Relaxed surfaces of ReIrRh2 (Cmcm)

Miller indices refer to the conventional cell with roughly a = 5.5 Å, b = 9.4 Å, c = 4.3 Å. A slab's termination, or an adsorbate's site, needn't be the most stable one. Unless it was free, the lattice is the bulk crystal's, which may come from another functional.

A (010) slab (4 Ir, 4 Re and 8 Rh atoms), relaxed in RPBE:
16
Lattice="4.3869 0 0 0 5.5051 0 0 0 22.5376" pbc="T T F"
Rh 1.097 1.405 7.381
Rh 1.097 4.1 7.381
Ir 3.29 0 8.088
Re 3.29 2.753 8.094
Re 1.097 0 9.586
Ir 1.097 2.753 9.712
Rh 3.29 1.345 10.471
Rh 3.29 4.16 10.471
Rh 1.097 1.345 12.067
Rh 1.097 4.16 12.067
Ir 3.29 2.753 12.825
Re 3.29 0 12.951
Ir 1.097 0 14.45
Re 1.097 2.753 14.443
Rh 3.29 1.405 15.157
Rh 3.29 4.1 15.157

A (010) slab with N added as an adsorbate (8 Ir, 1 N, 8 Re and 16 Rh atoms), relaxed in RPBE with the first 16 atoms held:
33
Lattice="4.3869 5.5051 0 -4.3869 5.5051 0 0 0 22.5376" pbc="T T F"
Rh 1.097 1.405 6.131
Rh 1.097 4.1 6.131
Rh 1.097 6.911 6.131
Rh 1.097 9.605 6.131
Re -1.097 2.753 6.844
Ir -1.097 5.505 6.838
Ir 3.29 5.505 6.838
Re -1.097 8.258 6.844
Re -3.29 5.505 8.336
Re 1.097 5.505 8.336
Ir 1.097 2.753 8.462
Ir 1.097 8.258 8.462
Rh -1.097 4.16 9.221
Rh 3.29 4.16 9.221
Rh -1.097 6.85 9.221
Rh 3.29 6.85 9.221
Rh -3.294 4.153 10.815
Rh 1.098 4.151 10.792
Rh -3.289 6.859 10.792
Rh 1.092 6.857 10.815
Ir -1.103 2.752 11.531
Ir -1.105 8.258 11.56
Re -1.092 5.516 11.722
Re 3.295 5.494 11.722
Ir 1.081 5.44 13.144
Ir -3.306 5.57 13.144
Re 1.171 8.258 13.16
Re 1.123 2.753 13.399
Rh -1.125 1.428 13.923
Rh -1.125 4.077 13.922
Rh -0.928 6.929 13.996
Rh -0.928 9.587 13.996
N 2.167 2.752 14.904

A (010) slab with N added as an adsorbate (8 Ir, 1 N, 8 Re and 16 Rh atoms), relaxed in RPBE with the first 16 atoms held:
33
Lattice="4.3869 5.5051 0 -4.3869 5.5051 0 0 0 22.5376" pbc="T T F"
Rh 1.097 1.405 6.131
Rh 1.097 4.1 6.131
Rh 1.097 6.911 6.131
Rh 1.097 9.605 6.131
Re -1.097 2.753 6.844
Ir -1.097 5.505 6.838
Ir 3.29 5.505 6.838
Re -1.097 8.258 6.844
Re -3.29 5.505 8.336
Re 1.097 5.505 8.336
Ir 1.097 2.753 8.462
Ir 1.097 8.258 8.462
Rh -1.097 4.16 9.221
Rh 3.29 4.16 9.221
Rh -1.097 6.85 9.221
Rh 3.29 6.85 9.221
Rh 1.092 4.132 10.829
Rh -3.285 4.151 10.801
Rh 1.097 6.821 10.769
Rh -3.291 6.851 10.827
Ir -1.115 2.738 11.563
Ir -1.076 8.251 11.568
Re -1.09 5.513 11.68
Re 3.292 5.506 11.694
Re 1.096 2.721 13.177
Ir -3.291 5.5 13.226
Ir 1.092 5.533 13.185
Re 1.079 8.254 13.289
Rh -1.091 1.409 13.909
Rh -1.041 4.132 13.92
Rh 3.205 4.115 13.925
Rh -1.083 6.945 13.906
N -3.043 4.001 14.657

A (010) slab with N added as an adsorbate (8 Ir, 1 N, 8 Re and 16 Rh atoms), relaxed in RPBE with the first 16 atoms held:
33
Lattice="4.3869 5.5051 0 -4.3869 5.5051 0 0 0 22.5376" pbc="T T F"
Rh 1.097 1.405 6.131
Rh 1.097 4.1 6.131
Rh 1.097 6.911 6.131
Rh 1.097 9.605 6.131
Re -1.097 2.753 6.844
Ir -1.097 5.505 6.838
Ir 3.29 5.505 6.838
Re -1.097 8.258 6.844
Re -3.29 5.505 8.336
Re 1.097 5.505 8.336
Ir 1.097 2.753 8.462
Ir 1.097 8.258 8.462
Rh -1.097 4.16 9.221
Rh 3.29 4.16 9.221
Rh -1.097 6.85 9.221
Rh 3.29 6.85 9.221
Rh 1.097 4.147 10.78
Rh -3.29 4.156 10.815
Rh -3.29 6.863 10.78
Rh 1.097 6.854 10.815
Ir -1.105 2.753 11.551
Ir -1.089 8.258 11.551
Re -1.097 5.505 11.697
Re 3.29 5.505 11.697
Re 1.097 8.258 13.133
Ir 1.097 5.334 13.204
Ir -3.29 5.676 13.204
Rh -1.213 4.126 13.89
Rh -0.98 6.885 13.89
Rh 3.173 6.885 13.89
Rh -0.98 9.631 13.89
Re 1.097 2.753 14.251
N 1.097 2.753 15.92

A (010) slab with O added as an adsorbate (8 Ir, 1 O, 8 Re and 16 Rh atoms), relaxed in RPBE with the first 16 atoms held:
33
Lattice="4.3869 5.5051 0 -4.3869 5.5051 0 0 0 22.5376" pbc="T T F"
Rh 1.097 1.405 6.131
Rh 1.097 4.1 6.131
Rh 1.097 6.911 6.131
Rh 1.097 9.605 6.131
Re -1.097 2.753 6.844
Ir -1.097 5.505 6.838
Ir 3.29 5.505 6.838
Re -1.097 8.258 6.844
Re -3.29 5.505 8.336
Re 1.097 5.505 8.336
Ir 1.097 2.753 8.462
Ir 1.097 8.258 8.462
Rh -1.097 4.16 9.221
Rh 3.29 4.16 9.221
Rh -1.097 6.85 9.221
Rh 3.29 6.85 9.221
Rh 1.097 4.147 10.775
Rh -3.29 4.161 10.826
Rh 1.097 6.849 10.826
Rh -3.29 6.863 10.775
Ir -1.104 2.753 11.543
Ir -1.089 8.258 11.543
Re -1.097 5.505 11.698
Re 3.29 5.505 11.698
Re 1.097 8.258 13.12
Ir 1.097 5.271 13.222
Ir -3.29 5.739 13.222
Rh -1.233 4.111 13.889
Rh -0.96 6.9 13.889
Rh 3.154 6.9 13.889
Rh -0.96 9.616 13.889
Re 1.097 2.753 14.372
O 1.097 2.753 16.056

A (010) slab with O added as an adsorbate (8 Ir, 1 O, 8 Re and 16 Rh atoms), relaxed in RPBE with the first 16 atoms held:
33
Lattice="4.3869 5.5051 0 -4.3869 5.5051 0 0 0 22.5376" pbc="T T F"
Rh 1.097 1.405 6.131
Rh 1.097 4.1 6.131
Rh 1.097 6.911 6.131
Rh 1.097 9.605 6.131
Re -1.097 2.753 6.844
Ir -1.097 5.505 6.838
Ir 3.29 5.505 6.838
Re -1.097 8.258 6.844
Re -3.29 5.505 8.336
Re 1.097 5.505 8.336
Ir 1.097 2.753 8.462
Ir 1.097 8.258 8.462
Rh -1.097 4.16 9.221
Rh 3.29 4.16 9.221
Rh -1.097 6.85 9.221
Rh 3.29 6.85 9.221
Rh -3.298 4.153 10.809
Rh 1.103 4.152 10.798
Rh -3.284 6.858 10.798
Rh 1.089 6.857 10.809
Ir -1.087 2.753 11.553
Ir -1.102 8.258 11.563
Re -1.101 5.507 11.71
Re 3.286 5.503 11.71
Ir -3.317 5.544 13.14
Ir 1.07 5.466 13.14
Re 1.163 8.258 13.164
Re 1.149 2.753 13.333
Rh -1.107 1.432 13.914
Rh -1.107 4.073 13.914
Rh -0.938 6.926 14.001
Rh -0.938 9.589 14.001
O 2.066 2.753 14.976

A (010) slab (8 Ir, 8 Re and 16 Rh atoms), relaxed in RPBE with the first 16 atoms held:
32
Lattice="4.3869 5.5051 0 -4.3869 5.5051 0 0 0 22.5376" pbc="T T F"
Rh 1.097 1.405 6.131
Rh 1.097 4.1 6.131
Rh 1.097 6.911 6.131
Rh 1.097 9.605 6.131
Re -1.097 2.753 6.844
Ir -1.097 5.505 6.838
Ir 3.29 5.505 6.838
Re -1.097 8.258 6.844
Re -3.29 5.505 8.336
Re 1.097 5.505 8.336
Ir 1.097 2.753 8.462
Ir 1.097 8.258 8.462
Rh -1.097 4.16 9.221
Rh 3.29 4.16 9.221
Rh -1.097 6.85 9.221
Rh 3.29 6.85 9.221
Rh -3.29 4.161 10.817
Rh 1.097 4.16 10.817
Rh -3.29 6.85 10.817
Rh 1.097 6.85 10.817
Ir -1.097 2.753 11.572
Ir -1.097 8.258 11.572
Re -1.097 5.505 11.703
Re 3.29 5.505 11.703
Re 1.097 2.753 13.189
Ir -3.29 5.505 13.197
Ir 1.097 5.505 13.197
Re 1.097 8.258 13.189
Rh -1.097 1.406 13.91
Rh -1.097 4.099 13.91
Rh -1.097 6.912 13.91
Rh -1.097 9.604 13.91
